Relaxed crystal structures

BaEu2TiO5 (Immm), relaxed in r2SCAN:
{"group": "Immm", "cell": {"a": 3.877, "b": 5.948, "c": 11.528}, "sites": [["Ba", "2a", 0, 0, 0], ["Eu", "4j", 0.5, 0, 0.2855], ["Ti", "2c", 0.5, 0.5, 0], ["O", "2d", 0.5, 0, 0.5], ["O", "8l", 0, 0.2316, 0.3716]]}

BaLu2NiO5 (Immm), relaxed in r2SCAN:
{"group": "Immm", "cell": {"a": 3.734, "b": 5.67, "c": 11.143}, "sites": [["Ba", "2a", 0, 0, 0], ["Lu", "4j", 0.5, 0, 0.2968], ["Ni", "2c", 0.5, 0.5, 0], ["O", "2d", 0.5, 0, 0.5], ["O", "8l", 0, 0.2389, 0.3489]]}

BaU2TiN5 (Immm), relaxed in r2SCAN:
{"group": "Immm", "cell": {"a": 3.917, "b": 5.916, "c": 11.139}, "sites": [["Ba", "2a", 0, 0, 0], ["U", "4j", 0.5, 0, 0.2909], ["Ti", "2c", 0.5, 0.5, 0], ["N", "2d", 0.5, 0, 0.5], ["N", "8l", 0, 0.2302, 0.35]]}

BaCe2VN5 (Immm), relaxed in r2SCAN:
{"group": "Immm", "cell": {"a": 3.832, "b": 6.019, "c": 11.211}, "sites": [["Ba", "2a", 0, 0, 0], ["Ce", "4j", 0.5, 0, 0.2888], ["V", "2c", 0.5, 0.5, 0], ["N", "2d", 0.5, 0, 0.5], ["N", "8l", 0, 0.2244, 0.3615]]}

BaAlPa2N5 (Immm), relaxed in r2SCAN:
{"group": "Immm", "cell": {"a": 3.766, "b": 5.965, "c": 11.393}, "sites": [["Ba", "2a", 0, 0, 0], ["Pa", "4j", 0.5, 0, 0.2951], ["Al", "2c", 0.5, 0.5, 0], ["N", "2d", 0.5, 0, 0.5], ["N", "8l", 0, 0.2322, 0.349]]}

BaCrPa2N5 (Immm), relaxed in r2SCAN:
{"group": "Immm", "cell": {"a": 3.853, "b": 5.928, "c": 11.245}, "sites": [["Ba", "2a", 0, 0, 0], ["Pa", "4j", 0.5, 0, 0.2953], ["Cr", "2c", 0.5, 0.5, 0], ["N", "2d", 0.5, 0, 0.5], ["N", "8l", 0, 0.2303, 0.3493]]}

BaPa2VN5 (Immm), relaxed in r2SCAN:
{"group": "Immm", "cell": {"a": 3.823, "b": 5.961, "c": 11.37}, "sites": [["Ba", "2a", 0, 0, 0], ["Pa", "4j", 0.5, 0, 0.2945], ["V", "2c", 0.5, 0.5, 0], ["N", "2d", 0.5, 0, 0.5], ["N", "8l", 0, 0.2311, 0.349]]}

BaHf2VN5 (Immm), relaxed in r2SCAN:
{"group": "Immm", "cell": {"a": 3.694, "b": 5.679, "c": 10.687}, "sites": [["Ba", "2a", 0, 0, 0], ["Hf", "4j", 0.5, 0, 0.2873], ["V", "2c", 0.5, 0.5, 0], ["N", "2d", 0.5, 0, 0.5], ["N", "8l", 0, 0.2306, 0.3523]]}

BaHf2NbN5 (Immm), relaxed in r2SCAN:
{"group": "Immm", "cell": {"a": 3.947, "b": 5.741, "c": 10.755}, "sites": [["Ba", "2a", 0, 0, 0], ["Hf", "4j", 0.5, 0, 0.2841], ["Nb", "2c", 0.5, 0.5, 0], ["N", "2d", 0.5, 0, 0.5], ["N", "8l", 0, 0.2347, 0.3482]]}

BaCrPa2CN4 (Immm), relaxed in r2SCAN:
{"group": "Immm", "cell": {"a": 3.8, "b": 5.958, "c": 11.388}, "sites": [["Ba", "2a", 0, 0, 0], ["Pa", "4j", 0.5, 0, 0.293], ["Cr", "2c", 0.5, 0.5, 0], ["C", "2d", 0.5, 0, 0.5], ["N", "8l", 0, 0.2294, 0.3497]]}

BaPa2TiN5 (Immm), relaxed in r2SCAN:
{"group": "Immm", "cell": {"a": 3.903, "b": 5.974, "c": 11.314}, "sites": [["Ba", "2a", 0, 0, 0], ["Pa", "4j", 0.5, 0, 0.2926], ["Ti", "2c", 0.5, 0.5, 0], ["N", "2d", 0.5, 0, 0.5], ["N", "8l", 0, 0.2308, 0.3495]]}

BaPa2TiN5 (Immm), relaxed in HSE06:
{"group": "Immm", "cell": {"a": 3.885, "b": 5.934, "c": 11.25}, "sites": [["Ba", "2a", 0, 0, 0], ["Pa", "4j", 0.5, 0, 0.2937], ["Ti", "2c", 0.5, 0.5, 0], ["N", "2d", 0.5, 0, 0.5], ["N", "8l", 0, 0.2312, 0.3487]]}
